Tetragonal KBaInP2 from first principles

KBaInP2 was derived from RbCaInP2 (P-4m2; itself a randomly generated crystal) by replacing Ca by Ba, then replacing Rb by K.

VASP relaxed the cell in PBEsol, with PBE PAW potentials (P, K_sv, In_d, Ba_sv), a 450 eV cutoff, Gaussian smearing of 0.1 eV. A copy was also relaxed with the machine-learned potential PET-OMAD-S.

Computing times, on virtual CPUs of a shared server
Method | k-points | One run
PBEsol (VASP) | 7×7×5 | 82 s on 1 CPU
MS2 (VASP) | 7×7×5 | 4.5 min on 1 CPU
PET-OMAD-S | n/a | under 1 s on 1 CPU
One run is the wall time to compute the 5-atom cell from scratch, at fixed geometry with those k-points, plus any analysis of its bands, orbitals and charges, which differs between methods.

A machine-learned potential finds that this structure, once disturbed, distorts and gains at least 159 meV per atom. The density of states is a broadened average over interpolated bands, and can be 20% or more from the value at the Fermi level itself. The orbitals' densities at the program's own Fermi level add up to more than the PBEsol density of states. Two such values in three are over 10% too low, and some by half. The formation energy's elemental references include orthorhombic P.

The crystal is tetragonal (P-4m2). Its primitive cell in fractional coordinates:
a, b, c = 5.013, 5.013, 7.47 Å; α, β, γ = 90°, 90°, 90°
P 0 0.5 0.7929
P 0.5 0 0.2071
Ba 0.5 0.5 0
K 0 0 0.5
In 0 0 0

At 0 K, PET-OMAD-S finds it unstable, with imaginary vibration at the zone centre (down to 58i cm⁻¹).

Formation energy (eV/atom): PBEsol gives −0.273, PET-OMAD-S gives −0.299
Volume per atom (Å³): PBEsol gives 37.54, PET-OMAD-S gives 37.32
Density of states at E_F (states/eV per atom): PBEsol gives 0.15

It has no band gap in PBEsol, and the states at the Fermi level are mainly P p.